Relaxed structures: amorphous SiO2/HfO2 with an oxide layer of 75% Tc and 25% Ti

Each slab has the added oxide between SiO2 below and HfO2 above. Learned potentials melted, quenched and relaxed it. DFT then relaxed only its middle, for up to 12 steps.

A slab (Hf24O121Si24Tc6Ti2), relaxed in r2SCAN:
177
Lattice="10.5 0 0 0 10.5 0 0 0 31" pbc="T T F"
O 6.755 5.609 5.029
O 3.919 6.022 5.019
O 9.316 6.219 5.036
O 10.026 8.776 5.035
O 8.464 3.611 5.203
O 1.366 6.71 5.202
O 8.96 0.891 5.418
Si 8.218 5.173 5.602
Si 10.4 7.28 5.603
O 2.693 2.35 5.716
Si 5.292 5.45 5.702
O 5.055 3.831 5.77
O 0.951 0.298 5.883
Si 9.948 10.167 5.886
Si 8.991 2.382 6.122
Si 2.692 6.386 6.053
O 4.995 1.237 6.41
Si 4.161 2.634 6.388
O 0.071 2.704 6.395
Si 1.38 1.749 6.481
O 3.12 7.67 6.947
O 5.299 9.043 7.021
O 2.547 5.173 7.146
O 5.401 6.365 7.069
O 8.339 5.241 7.221
O 10.437 7.407 7.234
O 9.418 9.768 7.384
Si 5.199 0.071 7.536
O 8.08 2.36 7.476
Si 4.609 7.704 7.604
O 3.86 3.095 7.91
O 1.715 1.569 8.045
O 6.625 0.3 8.244
Si 9.597 8.398 8.234
O 3.906 0.121 8.515
Si 3.162 4.442 8.474
O 8.208 7.57 8.503
Si 8.342 5.941 8.662
Si 7.503 1.548 8.754
Si 2.713 0.988 9.161
O 4.503 7.704 9.236
O 4.374 5.155 9.273
O 7.15 5.277 9.513
O 1.978 4.344 9.579
O 9.681 5.713 9.588
O 10.334 8.687 9.635
O 8.755 1.088 9.659
O 6.494 2.34 9.768
O 1.778 0.129 10.142
O 3.347 2.092 10.147
Si 4.391 6.443 10.264
Si 2.132 4.858 11.126
Si 6.874 5.302 11.114
O 2.988 6.272 11.106
Si 9.788 5.825 11.214
Si 8.891 0.84 11.257
O 5.686 6.415 11.252
Si 10.113 8.782 11.253
Si 6.364 2.398 11.395
O 8.821 9.737 11.521
Si 1.254 0.435 11.646
O 10.386 1.339 11.673
Si 3.45 2.249 11.744
O 0.616 5.021 11.693
O 6.298 3.958 11.759
O 8.335 5.423 11.827
O 9.954 7.307 11.808
O 7.666 1.617 11.994
O 2.957 3.777 12.036
O 4.989 1.857 12.08
O 0.842 9.438 12.098
O 2.428 1.198 12.463
O 6.292 8.868 13.346
O 5.255 6.47 14.214
O 9.94 0.238 14.628
Tc 5.588 8.066 14.642
O 0.809 3.551 14.91
O 4.151 8.855 15.089
O 0.653 6.197 15.497
O 6.745 8.033 16.042
Tc 0.784 4.662 16.148
O 1.978 10.451 16.09
Tc 9.56 0.216 16.262
O 7.898 0.442 16.424
O 5.656 2.116 16.404
O 10.026 9.124 17.026
O 10.333 1.485 17.072
O 2.325 4.596 17.092
O 9.897 4.404 17.159
O 2.561 7.888 17.231
Tc 2.567 9.631 17.419
O 4.878 6.466 17.502
O 8.582 6.708 17.702
Ti 6.559 7.178 17.727
O 4.111 10.176 17.761
Tc 6.133 2.29 17.997
O 7.58 3.335 18.118
Hf 3.102 6.088 18.239
Hf 10.029 7.822 18.581
O 6.415 0.763 18.768
O 4.885 3.074 18.806
O 1.108 6.514 18.848
O 1.508 9.911 18.83
Hf 8.62 4.971 18.857
O 6.272 8.444 18.872
O 6.772 5.807 19.256
O 10.318 4.23 19.793
O 3.746 5.567 20.035
O 9.421 9.071 20.005
O 9.273 6.585 20.16
O 4.192 0.67 20.257
Hf 5.643 9.883 20.349
O 4.223 8.181 20.425
O 9.729 1.28 20.453
Hf 5.652 6.731 20.696
O 8.158 4.047 20.838
Hf 0.604 10.141 20.762
O 1.672 1.504 20.875
Ti 0.342 2.812 20.893
O 1.171 8.092 20.882
Hf 0.708 5.98 20.958
O 6.848 8.254 21.323
O 6.931 0.447 21.396
O 1.684 4.103 21.388
O 5.698 4.518 21.449
Hf 8.762 7.973 21.789
Hf 3.373 1.018 21.97
Hf 3.49 4.715 21.989
Hf 8.517 1.179 22.077
Hf 2.981 8.192 22.067
Tc 7.257 4.397 22.244
O 2.191 6.322 22.313
O 1.977 9.97 22.263
O 7.416 6.161 22.397
O 9.623 9.882 22.407
O 4.149 2.839 22.49
O 9.928 2.803 22.483
O 4.647 6.483 22.486
O 9.985 6.469 22.507
O 4.546 9.818 22.456
O 7.186 2.784 22.919
O 3.36 1.106 24.139
O 8.61 1.111 24.136
O 3.364 4.607 24.139
O 8.613 4.612 24.138
O 3.366 8.112 24.142
O 8.617 8.104 24.139
O 0.635 1.106 24.332
O 5.885 1.107 24.335
O 0.639 4.607 24.334
O 5.889 4.608 24.333
O 0.644 8.106 24.333
O 5.891 8.105 24.334
Hf 4.771 2.858 24.622
Hf 10.021 2.857 24.619
Hf 4.774 6.356 24.623
Hf 10.023 6.357 24.623
Hf 4.772 9.855 24.623
Hf 10.024 9.855 24.619
Hf 2.106 1.105 25.721
Hf 7.356 1.107 25.72
Hf 2.106 4.604 25.723
Hf 7.358 4.607 25.722
Hf 2.11 8.105 25.724
Hf 7.36 8.106 25.723
O 0.957 2.854 26.149
O 3.398 2.856 26.091
O 6.208 2.858 26.15
O 8.648 2.859 26.088
O 3.401 6.354 26.092
O 8.652 6.356 26.094
O 0.959 9.854 26.148
O 3.401 9.857 26.096
O 6.21 9.855 26.149
O 8.65 9.859 26.087
O 0.96 6.357 26.152
O 6.211 6.356 26.152

A slab (Hf24O121Si24Tc6Ti2), relaxed in r2SCAN:
177
Lattice="10.5 0 0 0 10.5 0 0 0 32" pbc="T T F"
O 10.09 9.16 5.443
O 9.346 1.275 5.527
O 10.116 6.56 5.512
O 9.196 4.045 5.658
O 2.081 8.043 5.752
Si 0.441 7.893 6.024
O 7.469 5.895 6.193
Si 9.2 10.285 6.219
Si 9.087 5.543 6.304
O 4.703 9.292 6.343
O 7.614 9.796 6.315
Si 9.341 2.633 6.448
O 5.853 1.203 6.509
O 4.55 5.86 6.499
Si 3.198 8.731 6.824
Si 6.062 10.117 6.854
O 5.995 3.833 6.97
Si 6.083 5.442 6.966
O 0.166 2.857 7.35
O 8.076 2.392 7.427
O 2.293 9.936 7.419
Si 6.465 2.39 7.452
O 10.027 10.475 7.624
Si 3.392 6.002 7.7
O 0.282 7.858 7.666
O 1.754 5.787 7.767
O 9.614 5.577 7.88
O 3.493 7.612 7.977
Si 1.002 10.329 8.318
O 6.267 6.156 8.409
Si 0.398 6.431 8.476
O 6.15 9.936 8.471
O 3.85 4.76 8.67
O 1.461 1.271 8.899
Si 0.568 2.601 8.892
O 6.029 2.026 8.97
O 1.452 3.782 9.505
O 0.97 9.296 9.555
Si 6.343 0.582 9.677
O 9.78 2.196 9.791
Si 6.573 6.672 9.883
Si 2.805 4.536 10.018
O 0.013 6.473 9.979
O 7.771 7.791 10.148
O 5.098 0.244 10.646
O 7.766 0.701 10.553
O 5.236 7.295 10.685
O 2.265 5.82 10.864
Si 9.285 1.235 11.005
O 3.636 3.536 11.027
O 7.257 5.655 11.004
Si 1.051 9.437 11.147
Si 0.645 6.359 11.459
O 2.491 10.141 11.485
O 10.256 10.466 11.451
Si 8.113 6.986 11.588
O 1.16 7.947 11.802
Si 4.024 10.481 11.811
O 1.503 2.403 12.069
O 0.372 4.814 12.16
O 9.542 6.83 12.21
Si 5.431 7.82 12.207
O 9.409 2.344 12.261
Si 3.072 2.734 12.309
O 3.929 1.393 12.643
Si 0.216 3.268 12.606
O 6.999 7.706 12.649
O 4.681 9.188 12.599
O 4.718 6.707 13.334
O 3.115 3.686 13.664
O 0.509 3.349 14.255
O 0.989 8.322 14.435
O 6.196 0.615 14.54
O 6.825 5.233 14.556
Si 1.919 3.979 14.717
O 7.978 2.675 14.893
O 1.781 5.615 14.922
Tc 5.539 6.243 14.866
O 9.584 6.655 15.441
Tc 0.718 7.032 15.465
Tc 6.679 1.857 15.556
O 6.144 7.605 15.621
O 5.357 2.94 15.904
O 4.492 5.426 16.044
O 3.604 8.35 16.023
O 2.408 3.386 16.192
O 8.218 9.186 16.288
O 1.793 10.423 16.4
O 10.415 1.976 16.76
O 1.151 7.571 17.027
Tc 3.106 9.594 17.06
O 4.442 0.251 17.242
O 7.153 1.235 17.186
Ti 3.859 3.966 17.197
O 0.304 4.685 17.26
O 7.871 6.892 17.703
Tc 8.039 8.552 17.815
Tc 0.43 3.116 17.864
O 3.103 4.939 18.425
O 4.689 2.853 18.573
O 6.595 9.288 18.628
Hf 5.747 1.172 18.69
O 2.8 9.047 18.716
O 9.51 8.967 18.676
O 1.926 2.683 18.75
O 9.76 3.07 19.209
O 6.957 2.021 20.079
O 4.916 0.097 20.303
Hf 2.867 3.969 20.253
O 0.922 5.041 20.444
O 4.702 5.119 20.533
O 8.005 7.62 20.454
O 1.033 7.771 20.516
O 4.491 7.999 20.63
O 0.912 10.283 20.58
O 8.06 10.152 20.666
O 8.08 4.589 20.807
Hf 6.354 8.876 20.805
Hf 9.746 8.889 20.81
Hf 2.631 8.957 20.782
Hf 6.153 3.72 21.007
Ti 10.064 3.828 20.981
O 4.144 2.729 21.275
O 1.36 2.789 21.282
O 9.562 2.231 21.91
Hf 7.944 1.059 22.042
Hf 8.034 6.265 22.021
Hf 1.066 6.371 22.036
Hf 0.856 1.059 22.063
Hf 4.679 1.059 22.107
Hf 4.508 6.453 22.054
O 6.327 7.461 22.289
O 9.751 7.457 22.275
O 2.825 0.012 22.354
O 2.783 5.063 22.374
O 2.734 7.619 22.352
O 6.355 2.282 22.497
O 9.901 4.947 22.533
O 6.255 10.167 22.511
O 6.251 5.002 22.588
O 9.741 10.237 22.55
O 1.033 0.89 24.185
O 4.545 0.885 24.19
O 8.045 0.889 24.187
O 1.028 6.138 24.183
O 4.544 6.134 24.184
O 8.032 6.14 24.186
O 1.034 3.614 24.376
O 4.536 3.608 24.374
O 8.034 3.613 24.378
O 1.039 8.864 24.372
O 4.541 8.861 24.377
O 8.04 8.862 24.383
Hf 2.785 4.727 24.664
Hf 6.285 4.731 24.668
Hf 9.783 4.732 24.666
Hf 2.79 9.98 24.669
Hf 6.292 9.98 24.672
Hf 9.789 9.984 24.669
Hf 1.034 2.147 25.768
Hf 4.537 2.147 25.769
Hf 8.037 2.146 25.769
Hf 1.036 7.397 25.763
Hf 4.539 7.394 25.766
Hf 8.038 7.394 25.77
O 2.787 0.855 26.136
O 6.293 0.856 26.14
O 9.79 0.856 26.143
O 2.786 6.105 26.128
O 6.287 6.105 26.142
O 9.783 6.106 26.138
O 2.786 3.296 26.194
O 6.283 3.297 26.198
O 9.784 3.298 26.196
O 2.787 8.544 26.194
O 6.287 8.546 26.199
O 9.792 8.547 26.196

A slab (Hf24O121Si24Tc6Ti2), relaxed in r2SCAN:
177
Lattice="10.5 0 0 0 10.5 0 0 0 32" pbc="T T F"
O 8.869 8.301 5.48
O 10.175 5.834 5.601
O 0.759 0.532 5.738
O 6.502 7.397 5.727
O 6.655 10.052 5.73
O 0.396 3.266 5.783
O 6.299 2.237 5.867
O 8.28 4 5.882
O 0.887 8.255 6.042
Si 7.415 8.677 6.125
Si 10.03 7.358 6.168
Si 9.808 4.388 6.276
O 5.803 4.938 6.279
Si 6.811 3.659 6.473
Si 0.844 1.93 6.588
Si 6.358 0.833 6.711
Si 0.954 9.727 6.723
Si 6.037 6.415 6.923
O 2.39 1.992 7.151
O 4.859 0.7 7.428
O 2.43 9.941 7.391
O 7.738 0.859 7.61
O 4.779 7.23 7.564
O 9.678 7.114 7.731
O 10.159 9.803 7.745
O 10.222 1.77 7.788
O 7.6 8.695 7.767
Si 3.263 0.778 7.862
O 9.866 4.404 7.891
O 6.827 3.411 8.07
O 7.197 6.24 8.081
Si 9.21 0.554 8.257
Si 8.287 7.394 8.5
O 2.878 5.903 8.632
O 4.265 3.652 8.889
Si 3.914 7.117 8.908
O 1.562 3.833 9.235
Si 5.821 3.38 9.306
Si 10.455 4.028 9.326
Si 2.993 4.507 9.431
O 3.121 0.943 9.478
O 3.026 8.348 9.476
O 8.937 0.294 9.832
O 5.948 1.93 9.995
O 8.612 7.591 10.057
O 10.042 2.701 10.167
O 4.883 6.718 10.154
O 9.883 5.185 10.315
O 6.346 4.469 10.364
O 0.723 8.045 10.774
Si 2.301 8.373 10.945
O 3.284 4.819 11.004
Si 2.898 0.853 11.088
Si 9.684 7.872 11.269
Si 8.668 0.21 11.436
Si 4.155 6.115 11.495
O 2.416 9.871 11.519
Si 5.872 1.572 11.574
O 1.716 1.892 11.581
Si 0.157 2.402 11.648
O 7.101 0.523 11.819
O 4.34 1.076 11.835
Si 9.515 5.081 11.908
O 3.101 7.303 11.921
O 9.101 9.228 11.946
Si 6.443 4.455 11.977
O 9.659 1.254 12.21
O 7.98 4.769 12.346
O 9.72 6.638 12.349
O 6.079 2.939 12.452
O 10.456 3.835 12.459
O 5.343 5.578 12.484
O 2.626 4.991 13.761
O 6.548 1.007 14.802
O 6.483 4.361 15.222
O 2.571 2.757 15.329
Tc 2.666 4.431 15.337
O 2.971 8.891 15.504
O 8.901 5.159 15.899
O 9.939 0.884 15.965
O 4.156 4.971 16.088
O 1.325 5.128 16.235
Tc 6.063 0.711 16.374
O 5.248 9.724 16.436
Tc 7.531 4.419 16.519
O 8.44 8.599 16.473
O 8.032 2.809 16.796
O 5.018 1.915 16.88
Tc 3.192 8.415 17.086
O 7.255 6.319 17.4
O 4.516 7.261 17.401
O 7.492 0.515 17.544
Tc 9.355 0.754 17.517
O 1.84 7.453 17.461
O 9.848 6.903 17.906
Tc 8.235 7.704 17.876
Ti 4.641 5.431 18.047
O 6.164 4.319 18.071
Ti 0.826 5.658 18.11
O 3.094 9.73 18.198
O 10.027 9.814 18.212
O 10.164 4.428 18.324
O 10.055 1.943 18.438
O 2.966 4.836 18.399
O 6.872 8.668 18.538
O 8.784 8.025 19.822
O 4.896 5.754 19.907
O 1.138 5.73 19.995
O 4.792 0.389 20.13
O 8.18 3.002 20.061
O 1.319 8.375 20.136
O 4.666 8.392 20.146
O 8.243 0.146 20.183
O 1.262 0.365 20.19
O 1.245 3.194 20.215
O 4.693 3.213 20.165
O 8.197 5.498 20.162
Hf 6.533 4.214 20.399
Hf 9.883 4.183 20.404
Hf 6.374 9.599 20.37
Hf 2.944 4.223 20.454
Hf 10.114 9.539 20.462
Hf 2.99 9.568 20.481
Hf 8.218 1.61 21.627
Hf 8.34 6.886 21.601
Hf 4.786 6.977 21.618
Hf 1.227 1.717 21.665
Hf 4.742 1.729 21.656
Hf 1.259 6.993 21.651
O 6.631 8.053 21.669
O 6.503 2.798 21.887
O 9.928 2.764 21.876
O 2.989 2.798 21.95
O 10.031 5.516 22.047
O 3.024 5.56 21.982
O 3.011 8.075 21.954
O 10.018 8.094 21.953
O 3.03 0.29 22.101
O 6.479 0.275 22.1
O 10.004 0.277 22.105
O 6.425 5.521 22.054
O 1.247 1.425 23.753
O 4.75 1.421 23.753
O 8.255 1.424 23.757
O 1.25 6.676 23.765
O 4.752 6.671 23.762
O 8.258 6.673 23.761
O 4.755 9.394 23.947
O 1.254 4.149 23.961
O 4.75 4.145 23.951
O 8.255 4.147 23.956
O 1.254 9.396 23.953
O 8.258 9.396 23.951
Hf 3.005 0.011 24.233
Hf 6.506 0.012 24.236
Hf 10.006 0.015 24.239
Hf 3.003 5.263 24.249
Hf 6.503 5.262 24.242
Hf 10.004 5.265 24.25
Hf 1.252 2.673 25.343
Hf 4.751 2.673 25.338
Hf 8.253 2.676 25.343
Hf 1.255 7.929 25.348
Hf 4.756 7.927 25.343
Hf 8.257 7.928 25.344
O 3 1.38 25.704
O 6.502 1.38 25.709
O 10.002 1.383 25.714
O 3.005 6.634 25.72
O 6.508 6.632 25.714
O 10.004 6.635 25.723
O 3.004 3.822 25.776
O 6.499 3.822 25.766
O 10.002 3.824 25.776
O 3.008 9.077 25.767
O 6.506 9.074 25.765
O 10.006 9.079 25.771

A slab (Hf24O121Si24Tc6Ti2), relaxed in r2SCAN:
177
Lattice="10.5 0 0 0 10.5 0 0 0 31" pbc="T T F"
O 4.819 0.511 5.006
O 2.461 5.691 5.17
O 5.513 8.206 5.158
O 10.147 10.12 5.246
O 2.208 0.648 5.334
O 5.112 5.533 5.346
O 7.657 6.452 5.311
O 1.726 8.403 5.273
O 7.354 10.024 5.274
O 3.628 3.132 5.36
O 10.402 6.494 5.54
Si 5.764 9.775 5.601
Si 3.611 1.467 5.683
Si 6.106 6.777 5.75
Si 3.704 4.766 5.772
Si 1.471 6.856 5.807
Si 1.202 9.896 5.753
Si 8.765 9.824 6.09
Si 8.962 6.721 6.282
O 8.879 8.307 6.687
O 5.441 9.821 7.208
O 8.666 0.412 7.28
O 3.866 1.414 7.283
O 8.414 3.063 7.428
O 3.632 4.993 7.393
O 1.766 6.825 7.416
O 6.324 6.992 7.355
O 1.096 9.805 7.357
O 8.94 5.704 7.561
Si 5.03 0.634 8.1
O 6.371 1.542 8.15
Si 7.987 1.631 8.077
Si 3.048 6.274 8.238
Si 8.961 4.293 8.358
O 4.09 7.516 8.436
O 0.04 3.918 8.719
Si 5.682 7.461 8.752
Si 0.891 10.196 8.891
O 0.955 1.315 8.966
O 4.383 0.314 9.533
O 6.334 8.745 9.536
O 8.565 1.596 9.573
Si 0.9 2.812 9.603
O 7.878 4.348 9.607
O 9.992 9.8 9.604
O 2.723 5.757 9.718
O 1.937 9.255 9.72
O 2.503 3.063 9.806
O 5.905 6.296 9.853
O 5.261 3.531 10.49
Si 6.856 3.932 10.845
Si 3.683 3.186 10.944
O 10.472 2.824 10.957
Si 9.03 2.058 11.058
Si 6.739 9.04 11.111
Si 4.339 0.25 11.161
Si 9.708 9.821 11.204
Si 2.938 5.932 11.312
Si 1.968 8.813 11.296
O 8.322 9.038 11.325
Si 5.853 6.402 11.48
O 7.722 2.809 11.648
O 1.979 7.212 11.647
O 5.872 10.34 11.579
O 3.848 1.725 11.675
O 3.315 9.623 11.767
O 9.372 0.74 11.896
O 2.986 4.375 11.862
O 6.714 5.13 11.935
O 4.325 6.444 11.912
O 0.548 9.281 11.947
O 6.38 7.79 12.058
O 0.645 2.012 14.141
O 8.972 4.659 14.568
O 2.802 0.463 14.826
O 2.995 3.279 15.075
Tc 1.971 1.874 15.155
O 8.38 8.298 15.602
O 2.649 8.162 15.97
O 6.068 9.646 16.117
O 6.175 2.675 16.191
Tc 9.488 4.595 16.161
O 0.78 4.877 16.222
O 6.1 6.899 16.152
Tc 7.024 8.359 16.571
O 9.106 3.08 16.806
O 0.4 9.592 16.811
O 1.5 2.081 16.861
O 8.652 5.771 17.057
Hf 2.384 4.062 17.167
O 3.924 5.296 17.242
O 8.299 10.05 17.529
Tc 2.859 8.66 17.55
O 2.993 10.334 17.662
O 4.074 2.618 17.822
Tc 5.789 2.65 17.808
Hf 5.43 6.182 17.995
O 4.358 7.958 18.139
Tc 9.839 9.541 18.127
O 6.489 1.185 18.397
O 6.443 4.276 18.357
O 6.955 7.851 18.355
O 1.66 7.967 18.63
O 9.63 7.952 18.618
O 1.686 4.391 18.887
O 0.071 10.485 19.458
O 5.663 6.157 20.057
O 5.568 2.68 20.235
O 3.118 6.467 20.227
O 5.584 9.655 20.303
O 8.097 9.683 20.329
O 2.821 2.546 20.384
O 0.374 2.651 20.392
O 8.056 2.65 20.366
O 8.141 6.113 20.431
O 2.59 9.605 20.485
Hf 6.734 0.899 20.62
O 0.704 6.055 20.6
Ti 1.796 7.638 20.633
Hf 6.867 7.961 20.571
Hf 1.59 0.955 20.666
Ti 1.443 4.202 20.695
Hf 6.886 4.377 20.652
O 0.122 8.14 21.63
Hf 9.429 2.63 21.843
Hf 4.193 2.679 21.811
Hf 4.241 6.165 21.825
Hf 9.565 6.184 21.823
Hf 4.163 9.633 21.801
Hf 9.371 9.671 21.894
O 0.099 0.785 22.031
O 5.299 0.915 22.05
O 5.371 4.447 22.015
O 5.376 7.862 22.004
O 0.035 4.35 22.102
O 2.792 4.429 22.173
O 2.815 0.905 22.321
O 8.018 0.895 22.294
O 8.059 4.358 22.32
O 2.8 7.824 22.305
O 8.095 7.931 22.289
O 3.949 2.64 23.949
O 3.945 6.139 23.949
O 9.202 2.641 23.967
O 9.197 6.144 23.967
O 3.951 9.653 23.95
O 9.206 9.65 23.968
O 1.42 2.641 24.154
O 6.676 2.643 24.16
O 1.417 6.14 24.15
O 6.671 6.144 24.153
O 1.422 9.642 24.155
O 6.677 9.646 24.159
Hf 2.537 0.893 24.436
Hf 2.533 4.391 24.433
Hf 7.787 4.393 24.449
Hf 2.532 7.891 24.432
Hf 7.791 0.894 24.453
Hf 7.786 7.894 24.45
Hf 5.196 2.642 25.54
Hf 5.195 6.142 25.538
Hf 10.451 6.139 25.549
Hf 5.199 9.646 25.538
Hf 10.454 2.638 25.55
Hf 10.456 9.641 25.55
O 3.906 0.897 25.911
O 9.16 0.893 25.929
O 3.902 4.394 25.906
O 9.156 4.392 25.923
O 3.903 7.895 25.901
O 9.156 7.893 25.924
O 1.103 0.89 25.97
O 6.346 0.893 25.972
O 1.099 4.389 25.968
O 6.342 4.395 25.967
O 1.099 7.887 25.965
O 6.341 7.893 25.969

A slab (Hf24O121Si24Tc6Ti2), relaxed in r2SCAN:
177
Lattice="10.5 0 0 0 10.5 0 0 0 32" pbc="T T F"
O 3.666 2.724 5.536
O 3.032 5.545 5.46
O 1.016 7.548 5.494
O 10.329 9.98 5.685
O 8.821 7.913 5.761
O 4.324 0.111 5.921
O 6.169 8.656 5.885
O 1.853 0.997 6.067
O 6.963 6.157 6.124
Si 2.386 6.914 6.141
O 3.54 8.05 6.122
O 9.912 2.078 6.181
Si 3.625 4.202 6.226
Si 10.304 8.427 6.163
Si 3.38 1.358 6.388
Si 7.364 7.682 6.428
Si 0.332 0.782 6.503
Si 4.714 9.126 6.466
O 7.902 3.769 6.613
O 5.187 4.408 6.593
O 10.488 4.592 6.905
Si 9.413 3.357 7.048
Si 6.7 4.818 6.97
O 2.556 3.998 7.449
O 1.871 6.428 7.625
O 10.494 8.426 7.793
Si 1.29 4.928 7.861
O 3.558 1.579 7.995
O 7.48 7.823 8.027
O 0.295 0.471 8.107
O 4.841 9.188 8.067
O 9.469 2.91 8.609
O 6.757 5.049 8.582
Si 10.331 9.633 8.882
O 4.723 3.605 9.209
Si 4.335 2.026 9.343
O 8.765 9.718 9.29
O 0.817 4.601 9.379
O 5.49 0.862 9.487
Si 7.81 8.422 9.471
Si 5.166 9.757 9.53
Si 5.789 4.688 9.821
Si 10.268 3.453 9.897
O 6.445 8.972 10.146
O 0.628 9.39 10.258
O 8.555 7.291 10.38
O 3.876 9.401 10.439
O 5.393 6.12 10.552
O 3.523 1.902 10.734
O 0.593 2.324 10.719
O 9.12 3.999 10.885
O 6.414 3.804 11.011
Si 0.526 9.369 11.883
Si 8.709 7.167 12.01
Si 3.61 9.175 12.024
Si 5.624 6.7 12.101
Si 3.702 1.706 12.337
Si 0.684 1.967 12.309
O 2.03 8.902 12.345
O 9.826 8.338 12.387
O 0.238 0.388 12.452
Si 9.025 4.116 12.496
O 7.122 7.296 12.452
O 4.535 7.877 12.459
Si 6.063 3.822 12.592
O 4.011 0.13 12.701
O 9.216 5.748 12.663
O 2.209 2.11 12.887
O 4.932 2.667 12.891
O 5.476 5.308 12.984
O 10.187 3.073 13.052
O 7.595 3.663 13.182
O 1.755 5.869 13.329
Tc 1.66 5.857 15.009
O 8.07 8.681 15.255
O 2.23 4.376 15.584
O 10.414 6.072 15.57
O 2.571 7.138 15.626
O 6.304 0.112 15.872
O 7.54 5.871 16.033
O 6.425 3.23 16.14
O 4.721 5.38 16.07
Tc 7.185 9.348 16.503
Tc 6.186 4.816 16.668
Ti 9.171 5.976 16.933
O 6.063 8.107 17.173
O 1.789 0.58 17.423
O 8.265 9.96 17.756
O 9.085 4.418 17.851
O 1.32 5.34 18.011
O 9.114 7.377 18.003
O 6.172 4.896 18.372
O 3.126 3.384 18.482
O 0.791 8.676 18.468
O 3.393 9.252 18.507
Tc 1.902 10.038 18.718
O 5.681 9.98 18.939
O 4.349 7.02 19.136
Tc 5.56 8.299 19.131
Tc 1.864 4.25 19.153
Hf 9.367 9.012 19.317
O 7.603 2.328 19.422
O 0.428 3.172 19.403
Ti 8.86 3.518 19.431
O 7.169 7.71 19.538
O 0.142 0.193 19.575
O 2.483 0.514 20.26
O 2.419 5.266 20.493
O 8.655 4.866 20.701
O 8.48 10.253 20.773
O 9.256 7.859 21.014
O 2.34 8.053 21.05
O 5.214 8.389 20.992
Hf 0.61 1.493 21.106
O 5.618 0.386 21.2
O 9.31 2.436 21.213
O 2.245 2.787 21.174
O 5.537 2.883 21.187
Hf 7.334 1.437 21.333
O 5.766 5.819 21.299
Hf 3.847 6.775 21.335
Hf 7.644 6.51 21.432
Hf 3.972 1.564 21.497
O 0.438 10.42 22.31
O 0.36 5.102 22.558
Hf 9.1 9.245 22.583
Hf 9.24 3.96 22.666
Hf 2.039 4.116 22.733
Hf 5.67 4.209 22.663
O 3.754 5.23 22.71
Hf 2.013 9.086 22.666
Hf 5.595 9.486 22.711
O 3.689 10.479 22.743
O 7.365 7.936 22.934
O 7.381 2.695 23.024
O 7.589 5.221 22.978
O 7.401 10.488 22.984
O 0.47 2.592 23.109
O 3.934 7.907 23.118
O 3.913 2.702 23.167
O 0.341 8.068 23.214
O 2.134 3.821 24.776
O 5.643 3.821 24.772
O 9.139 3.82 24.776
O 2.137 9.074 24.776
O 5.644 9.076 24.77
O 9.147 9.07 24.779
O 2.138 1.297 24.964
O 5.641 1.299 24.965
O 9.138 1.292 24.965
O 2.142 6.549 24.967
O 9.148 6.546 24.967
O 5.646 6.551 24.955
Hf 0.387 2.416 25.257
Hf 3.888 2.417 25.257
Hf 7.392 2.417 25.259
Hf 0.395 7.669 25.265
Hf 3.895 7.668 25.253
Hf 7.398 7.668 25.254
Hf 5.642 5.086 26.349
Hf 2.139 5.083 26.356
Hf 9.141 5.081 26.357
Hf 2.14 10.332 26.356
Hf 5.642 10.334 26.354
Hf 9.14 10.332 26.36
O 0.389 3.792 26.728
O 3.889 3.796 26.722
O 7.392 3.795 26.728
O 0.395 9.043 26.736
O 3.896 9.044 26.721
O 7.392 9.045 26.723
O 0.388 0.984 26.785
O 3.889 0.985 26.784
O 7.39 0.986 26.789
O 0.392 6.234 26.792
O 3.895 6.235 26.779
O 7.39 6.236 26.779
